Relaxed structures from a DFT study of the (503)[010] symmetric tilt grain boundary in β-Sn

They can include metastable forms and reference structures, such as a clean host or a free molecule. Learned potentials proposed many of the starting structures, and made any amorphous part.

One form of the boundary (Sn80), relaxed in r2SCAN:
80
Lattice="5.8834 0 0 -2.9417 11.8924 0 0 0 31.7273" pbc="T T T"
Sn 0 7.296 0.025
Sn 0 3.54 0.35
Sn 2.942 4.038 0.808
Sn 2.942 0.39 1.281
Sn 0 0.776 1.669
Sn 2.942 8.852 1.885
Sn 0 9.474 2.286
Sn 0 5.878 2.717
Sn 2.942 5.916 3.428
Sn 2.942 2.49 3.495
Sn 0 3.181 4.002
Sn 2.942 11.355 4.354
Sn 0 7.945 4.985
Sn 0 11.24 5.032
Sn 2.942 8.48 5.117
Sn 0 1.513 6.576
Sn 2.942 2.216 6.576
Sn 0 5.036 6.576
Sn 2.942 5.241 6.576
Sn 2.942 8.48 8.035
Sn 0 11.24 8.12
Sn 0 7.945 8.167
Sn 2.942 11.355 8.798
Sn 0 3.181 9.15
Sn 2.942 2.49 9.657
Sn 2.942 5.916 9.725
Sn 0 5.878 10.435
Sn 0 9.474 10.866
Sn 2.942 8.852 11.268
Sn 0 0.776 11.483
Sn 2.942 0.39 11.871
Sn 2.942 4.038 12.345
Sn 0 3.54 12.803
Sn 0 7.296 13.128
Sn 2.942 6.799 13.564
Sn 2.942 10.535 13.845
Sn 0 10.059 14.463
Sn 2.942 1.834 14.554
Sn 0 1.358 15.171
Sn 0 5.093 15.452
Sn 2.942 4.596 15.888
Sn 2.942 8.352 16.213
Sn 0 7.855 16.671
Sn 0 11.502 17.145
Sn 2.942 11.116 17.533
Sn 0 3.04 17.748
Sn 2.942 2.418 18.15
Sn 2.942 6.014 18.581
Sn 0 5.977 19.291
Sn 0 9.402 19.359
Sn 2.942 8.711 19.866
Sn 0 0.538 20.218
Sn 2.942 3.948 20.849
Sn 2.942 0.652 20.896
Sn 0 3.412 20.981
Sn 0 6.652 22.44
Sn 2.942 6.857 22.44
Sn 0 9.676 22.44
Sn 2.942 10.379 22.44
Sn 0 3.412 23.899
Sn 2.942 0.652 23.984
Sn 2.942 3.948 24.031
Sn 0 0.538 24.662
Sn 2.942 8.711 25.014
Sn 0 9.402 25.521
Sn 0 5.977 25.588
Sn 2.942 6.014 26.299
Sn 2.942 2.418 26.73
Sn 0 3.04 27.131
Sn 2.942 11.116 27.347
Sn 0 11.502 27.735
Sn 0 7.855 28.208
Sn 2.942 8.352 28.666
Sn 2.942 4.596 28.992
Sn 0 5.093 29.428
Sn 0 1.358 29.709
Sn 2.942 1.834 30.326
Sn 0 10.059 30.417
Sn 2.942 10.535 31.035
Sn 2.942 6.799 31.316

One form of the boundary (Sn78), relaxed in r2SCAN:
78
Lattice="5.8834 0 0 -2.9417 11.8924 0 0 0 31.29" pbc="T T T"
Sn 0.005 7.147 0.092
Sn 0.008 3.327 0.209
Sn 2.95 3.877 0.894
Sn 2.948 0.216 1.187
Sn 0.006 0.668 1.765
Sn 2.942 8.843 1.937
Sn 0.001 9.348 2.428
Sn 0.005 5.575 2.67
Sn 2.95 6.082 3.224
Sn 2.954 2.31 3.587
Sn 0.013 2.875 3.961
Sn 2.951 10.901 4.356
Sn 0.009 11.413 4.832
Sn 0.001 7.679 4.951
Sn 2.946 8.162 5.621
Sn 2.948 4.512 5.818
Sn 0.006 4.966 6.373
Sn 0.019 1.284 6.54
Sn 2.969 1.786 7.227
Sn 0.003 10.544 7.775
Sn -0.001 7.522 8.196
Sn 2.936 7.002 8.49
Sn 2.945 10.911 8.56
Sn -0.006 3.256 8.896
Sn 2.924 4.125 9.287
Sn -0.294 5.703 10.626
Sn -0.003 9.567 10.768
Sn 0.001 0.956 10.896
Sn 2.936 8.877 10.89
Sn 2.943 0.546 11.68
Sn 2.939 4.146 12.211
Sn 0.001 3.468 12.739
Sn -0.007 7.45 13.063
Sn 2.931 6.903 13.273
Sn 2.938 10.727 13.434
Sn -0.005 10.299 14.103
Sn 2.953 1.921 14.426
Sn 0.006 1.403 15.007
Sn -0.005 5.225 15.248
Sn 2.937 4.746 15.737
Sn 2.934 8.565 15.854
Sn -0.008 8.015 16.539
Sn -0.006 11.677 16.832
Sn 2.936 11.224 17.41
Sn -0.001 3.05 17.582
Sn 2.941 2.545 18.073
Sn 2.936 6.317 18.315
Sn -0.008 5.81 18.869
Sn -0.013 9.582 19.232
Sn 2.928 9.017 19.606
Sn -0.01 0.991 20.001
Sn 2.932 0.479 20.477
Sn 2.94 4.213 20.596
Sn -0.004 3.731 21.266
Sn -0.006 7.38 21.463
Sn 2.935 6.926 22.018
Sn 2.923 10.609 22.185
Sn -0.027 10.107 22.872
Sn 2.938 1.348 23.42
Sn 2.943 4.371 23.841
Sn 0.006 4.89 24.135
Sn -0.003 0.982 24.205
Sn 2.947 8.637 24.541
Sn 0.018 7.768 24.932
Sn 3.235 6.19 26.271
Sn 2.945 2.325 26.413
Sn 0.006 3.016 26.535
Sn 2.94 10.936 26.541
Sn -0.001 11.347 27.325
Sn 0.002 7.747 27.856
Sn 2.941 8.424 28.384
Sn 2.948 4.443 28.708
Sn 0.011 4.989 28.918
Sn 0.004 1.166 29.079
Sn 2.947 1.593 29.748
Sn -0.011 9.971 30.071
Sn 2.936 10.49 30.652
Sn 2.947 6.668 30.893

One form of the boundary (Sn76), relaxed in r2SCAN:
76
Lattice="5.8834 0 0 -2.9417 11.8924 0 0 0 30.4622" pbc="T T T"
Sn 0 11.07 0.224
Sn 0 7.281 0.473
Sn 2.942 7.79 0.892
Sn 2.942 4.102 1.323
Sn 0 4.612 1.742
Sn 0 0.823 1.992
Sn 2.942 1.31 2.592
Sn 0 9.368 2.776
Sn 2.942 9.882 3.306
Sn 2.942 6.398 3.67
Sn 0 2.988 4.253
Sn 0 6.704 4.262
Sn 2.942 3.603 4.862
Sn 0 11.503 5.1
Sn 0 0.147 5.632
Sn 2.942 8.561 6.11
Sn 0 8.925 6.711
Sn 2.942 5.752 7.114
Sn 2.942 1.77 7.262
Sn 0 5.763 7.276
Sn 0 2.744 7.363
Sn 2.942 10.961 8.48
Sn 0 10.961 8.966
Sn 2.942 2.744 10.083
Sn 0 1.77 10.185
Sn 2.942 5.763 10.17
Sn 0 5.752 10.332
Sn 2.942 8.925 10.735
Sn 0 8.561 11.336
Sn 2.942 0.147 11.815
Sn 2.942 11.503 12.346
Sn 0 3.603 12.584
Sn 2.942 2.988 13.193
Sn 2.942 6.704 13.185
Sn 0 6.398 13.777
Sn 0 9.882 14.14
Sn 2.942 9.368 14.671
Sn 0 1.31 14.855
Sn 2.942 0.823 15.455
Sn 2.942 4.612 15.704
Sn 0 4.102 16.123
Sn 0 7.79 16.554
Sn 2.942 7.281 16.974
Sn 2.942 11.07 17.223
Sn 0 10.582 17.823
Sn 2.942 2.524 18.007
Sn 0 2.01 18.537
Sn 0 5.494 18.901
Sn 2.942 5.188 19.493
Sn 2.942 8.904 19.485
Sn 0 8.289 20.094
Sn 2.942 0.389 20.331
Sn 2.942 11.746 20.863
Sn 0 3.332 21.341
Sn 2.942 2.967 21.942
Sn 0 6.141 22.345
Sn 2.942 6.129 22.507
Sn 0 10.122 22.493
Sn 2.942 9.148 22.594
Sn 0 0.931 23.711
Sn 2.942 0.931 24.197
Sn 0 9.148 25.314
Sn 0 6.129 25.401
Sn 2.942 10.122 25.416
Sn 2.942 6.141 25.564
Sn 0 2.967 25.966
Sn 2.942 3.332 26.568
Sn 0 11.746 27.046
Sn 0 0.389 27.577
Sn 2.942 8.289 27.815
Sn 0 5.188 28.416
Sn 0 8.904 28.424
Sn 2.942 5.494 29.008
Sn 2.942 2.01 29.371
Sn 0 2.524 29.902
Sn 2.942 10.582 30.086

The cleaved cell (Sn80), relaxed in r2SCAN:
80
Lattice="5.8834 0 0 -2.9417 11.8924 0 0 0 44.7276" pbc="T T F"
Sn 2.944 7.493 6.987
Sn 0.003 7.317 7.246
Sn 2.944 10.639 7.481
Sn 0.003 10.23 7.927
Sn 0.003 1.612 8.572
Sn 2.944 2.208 8.792
Sn 2.944 5.177 9.038
Sn 0.003 5.183 9.386
Sn 2.944 8.543 9.838
Sn 0.003 8.134 10.334
Sn 0.003 11.569 10.633
Sn 2.944 11.419 10.842
Sn 0.003 2.814 11.452
Sn 2.944 2.681 11.834
Sn 2.944 6.004 12.035
Sn 0.003 5.73 12.622
Sn 0.003 9.404 13.109
Sn 2.944 8.894 13.417
Sn 0.003 0.654 13.772
Sn 2.944 0.399 14.058
Sn 2.944 4.021 14.661
Sn 0.003 3.446 14.981
Sn 0.003 7.25 15.379
Sn 2.944 6.846 15.699
Sn 2.944 10.403 16.111
Sn 0.003 10.086 16.57
Sn 2.944 1.756 16.869
Sn 0.003 1.261 17.367
Sn 0.003 4.973 17.671
Sn 2.944 4.594 18.063
Sn 2.944 8.298 18.421
Sn 0.003 7.777 18.803
Sn 0.003 11.366 19.374
Sn 2.944 11.071 19.779
Sn 0.003 2.907 19.989
Sn 2.944 2.339 20.331
Sn 2.944 5.8 20.838
Sn 0.003 5.897 21.362
Sn 0.003 9.204 21.571
Sn 2.944 8.57 22.004
Sn 0.003 0.471 22.467
Sn 2.944 0.623 23.122
Sn 2.944 3.79 23.109
Sn 0.003 3.383 23.253
Sn 0.003 6.496 24.533
Sn 2.944 6.746 24.636
Sn 0.003 9.556 24.607
Sn 2.944 10.217 24.568
Sn 2.944 0.656 26.214
Sn 0.003 3.221 26.213
Sn 2.944 3.809 26.296
Sn 0.003 0.266 26.835
Sn 2.944 8.534 27.179
Sn 0.003 9.112 27.669
Sn 0.003 5.907 27.787
Sn 2.944 5.832 28.577
Sn 2.944 2.5 29.133
Sn 0.003 2.827 29.281
Sn 0.003 11.453 29.507
Sn 2.944 11.468 29.755
Sn 2.944 8.508 30.526
Sn 0.003 7.949 30.578
Sn 0.003 5.038 31.295
Sn 2.944 4.777 31.435
Sn 0.003 1.395 32.309
Sn 0.003 10.505 32.402
Sn 2.944 1.958 32.59
Sn 2.944 10.354 33.188
Sn 2.944 7.17 33.399
Sn 0.003 7.316 33.883
Sn 0.003 4.264 34.369
Sn 2.944 4.163 35.023
Sn 2.944 0.953 35.505
Sn 0.003 1.077 35.498
Sn 0.003 9.848 35.469
Sn 2.944 9.992 36.176
Sn 2.944 6.969 36.447
Sn 0.003 6.397 36.874
Sn 0.003 3.498 37.397
Sn 2.944 2.837 37.74

The cleaved cell (Sn80), relaxed in r2SCAN with forces of up to 0.11 eV/Å left:
80
Lattice="5.8834 0 0 -2.9417 11.8924 0 0 0 44.7276" pbc="T T F"
Sn 0.003 6.258 6.735
Sn 2.944 7.234 6.96
Sn 0.003 1.017 7.265
Sn 2.944 1.531 8.231
Sn 0.003 3.737 8.282
Sn 2.944 4.711 8.503
Sn 0.003 7.739 9.245
Sn 2.944 8.514 9.66
Sn 0.003 10.633 9.721
Sn 2.944 11.502 9.84
Sn 2.944 2.428 11.106
Sn 0.003 3.188 11.209
Sn 2.944 5.562 11.368
Sn 0.003 6.131 11.729
Sn 0.003 9.67 12.516
Sn 2.944 8.968 12.725
Sn 0.003 0.325 12.773
Sn 2.944 0.598 13.425
Sn 2.944 4.114 14.081
Sn 0.003 3.457 14.38
Sn 0.003 7.076 14.551
Sn 2.944 6.982 15.013
Sn 2.944 10.523 15.561
Sn 0.003 9.955 15.894
Sn 2.944 1.625 16.222
Sn 0.003 1.389 16.62
Sn 0.003 5.088 17.025
Sn 2.944 4.504 17.444
Sn 2.944 8.261 17.743
Sn 0.003 7.85 18.158
Sn 0.003 11.448 18.692
Sn 0.003 2.919 19.221
Sn 2.944 10.981 19.163
Sn 2.944 2.381 19.711
Sn 2.944 6.048 20.122
Sn 0.003 5.94 20.812
Sn 0.003 9.255 20.939
Sn 2.944 8.732 21.473
Sn 0.003 0.599 21.795
Sn 2.944 3.951 22.336
Sn 2.944 0.668 22.526
Sn 0.003 3.443 22.598
Sn 0.003 6.764 23.815
Sn 0.003 9.79 24.026
Sn 2.944 10.458 24.019
Sn 2.944 6.865 24.088
Sn 0.003 3.536 25.525
Sn 2.944 4.09 25.512
Sn 2.944 0.985 25.606
Sn 0.003 0.6 26.222
Sn 2.944 8.687 26.551
Sn 0.003 9.345 27.046
Sn 0.003 6.17 27.2
Sn 2.944 5.936 27.958
Sn 2.944 2.538 28.44
Sn 0.003 3.223 28.651
Sn 2.944 11.506 29.049
Sn 0.003 11.491 29.163
Sn 0.003 8.048 29.914
Sn 2.944 8.598 29.903
Sn 2.944 4.924 30.775
Sn 0.003 5.234 31.038
Sn 0.003 1.574 31.34
Sn 2.944 2.05 31.647
Sn 0.003 10.417 31.969
Sn 2.944 10.439 32.545
Sn 2.944 7.243 32.788
Sn 0.003 7.586 33.342
Sn 0.003 4.204 33.967
Sn 2.944 3.697 34.28
Sn 0.003 1.077 34.453
Sn 2.944 0.481 34.884
Sn 2.944 9.544 35.436
Sn 2.944 6.456 35.688
Sn 0.003 9.393 35.981
Sn 0.003 6.27 36.325
Sn 0.003 3.287 36.966
Sn 2.944 2.694 37.151
Sn 0.003 0.073 37.318
Sn 0.003 11.704 37.992

The cleaved cell (Sn80), relaxed in r2SCAN under constraints:
80
Lattice="5.8834 0 0 -2.9417 11.8924 0 0 0 44.7276" pbc="T T F"
Sn 2.942 8.351 6.987
Sn 0 8.466 7.517
Sn 0 11.681 7.803
Sn 2.942 11.135 8.144
Sn 2.942 2.741 8.707
Sn 2.942 6.166 9.018
Sn 0 3.215 9.082
Sn 0 6.143 9.551
Sn 2.942 8.938 10.346
Sn 0 9.626 10.292
Sn 0 0.629 10.838
Sn 2.942 0.637 10.964
Sn 2.942 4.029 11.551
Sn 0 3.528 12.126
Sn 0 7.172 12.404
Sn 2.942 6.819 12.835
Sn 2.942 10.513 13.219
Sn 0 10.058 13.759
Sn 2.942 1.834 13.85
Sn 0 1.358 14.468
Sn 0 5.094 14.748
Sn 2.942 4.596 15.185
Sn 2.942 8.353 15.509
Sn 0 7.856 15.969
Sn 0 11.504 16.44
Sn 2.942 11.117 16.83
Sn 0 3.042 17.045
Sn 2.942 2.419 17.447
Sn 2.942 6.017 17.877
Sn 0 5.979 18.588
Sn 0 9.405 18.655
Sn 2.942 8.714 19.163
Sn 0 0.541 19.513
Sn 2.942 3.951 20.145
Sn 2.942 0.655 20.192
Sn 0 3.415 20.277
Sn 0 6.655 21.736
Sn 2.942 6.86 21.736
Sn 0 9.679 21.736
Sn 2.942 10.383 21.736
Sn 0 3.415 23.196
Sn 2.942 0.655 23.281
Sn 2.942 3.951 23.327
Sn 0 0.541 23.959
Sn 2.942 8.714 24.31
Sn 0 9.405 24.818
Sn 0 5.979 24.885
Sn 2.942 6.017 25.596
Sn 2.942 2.419 26.025
Sn 0 3.042 26.428
Sn 2.942 11.117 26.643
Sn 0 11.504 27.033
Sn 0 7.856 27.504
Sn 2.942 8.353 27.964
Sn 2.942 4.596 28.288
Sn 0 5.094 28.725
Sn 0 1.358 29.005
Sn 2.942 1.834 29.623
Sn 0 10.058 29.714
Sn 2.942 10.54 30.294
Sn 2.942 6.901 30.676
Sn 0 7.347 30.989
Sn 0 3.561 31.394
Sn 2.942 4.072 31.673
Sn 2.942 0.273 32.458
Sn 0 0.794 32.657
Sn 2.942 8.939 33
Sn 0 9.318 33.5
Sn 0 5.769 33.621
Sn 2.942 2.721 34.383
Sn 2.942 6.075 34.366
Sn 0 2.943 35.088
Sn 2.942 11.504 35.505
Sn 0 11.712 35.891
Sn 2.942 8.508 36.268
Sn 0 8.74 36.445
Sn 0 5.67 36.655
Sn 2.942 2.533 37.413
Sn 2.942 5.574 37.386
Sn 0 1.611 37.741

The cleaved cell (Sn80), relaxed in r2SCAN under constraints:
80
Lattice="5.8834 0 0 -2.9417 11.8924 0 0 0 44.7276" pbc="T T F"
Sn 0 6.28 6.683
Sn 2.942 7.21 6.782
Sn 0 1.061 7.324
Sn 2.942 1.661 8.239
Sn 0 3.803 8.262
Sn 2.942 4.781 8.491
Sn 0 7.751 9.215
Sn 2.942 8.543 9.449
Sn 0 10.667 9.627
Sn 2.942 11.498 9.878
Sn 2.942 2.464 11.148
Sn 0 3.248 11.178
Sn 2.942 5.929 11.261
Sn 0 6.163 11.769
Sn 0 9.595 12.383
Sn 2.942 8.943 12.693
Sn 0 0.464 12.762
Sn 2.942 0.482 13.379
Sn 2.942 4.132 13.837
Sn 0 3.461 14.348
Sn 0 7.22 14.572
Sn 2.942 6.935 15.015
Sn 2.942 10.535 15.423
Sn 2.942 1.834 16.046
Sn 0 10.058 15.956
Sn 0 1.358 16.665
Sn 0 5.094 16.944
Sn 2.942 4.596 17.382
Sn 2.942 8.353 17.706
Sn 0 7.856 18.165
Sn 0 11.504 18.637
Sn 2.942 11.117 19.026
Sn 0 3.042 19.241
Sn 2.942 2.419 19.644
Sn 2.942 6.017 20.073
Sn 0 5.979 20.785
Sn 0 9.405 20.852
Sn 2.942 8.714 21.36
Sn 0 0.541 21.71
Sn 2.942 3.951 22.342
Sn 2.942 0.655 22.389
Sn 0 3.415 22.474
Sn 0 6.655 23.933
Sn 2.942 6.86 23.933
Sn 0 9.679 23.933
Sn 2.942 10.383 23.933
Sn 0 3.415 25.392
Sn 2.942 0.655 25.477
Sn 2.942 3.951 25.524
Sn 0 0.541 26.156
Sn 2.942 8.714 26.506
Sn 0 9.405 27.014
Sn 0 5.979 27.081
Sn 2.942 6.017 27.792
Sn 2.942 2.419 28.222
Sn 0 3.042 28.624
Sn 2.942 11.117 28.84
Sn 0 11.504 29.229
Sn 0 7.856 29.701
Sn 2.942 8.353 30.16
Sn 2.942 4.596 30.484
Sn 0 5.094 30.921
Sn 0 1.358 31.201
Sn 2.942 1.834 31.819
Sn 0 10.058 31.91
Sn 2.942 10.382 32.452
Sn 2.942 6.788 32.749
Sn 0 7.284 33.317
Sn 0 3.939 33.841
Sn 2.942 3.692 34.262
Sn 0 0.927 34.487
Sn 2.942 0.284 34.791
Sn 2.942 9.354 35.271
Sn 2.942 6.383 35.743
Sn 0 9.316 35.947
Sn 0 6.081 36.233
Sn 0 3.089 36.883
Sn 2.942 2.436 37.039
Sn 2.942 11.672 37.276
Sn 0 11.501 38.044
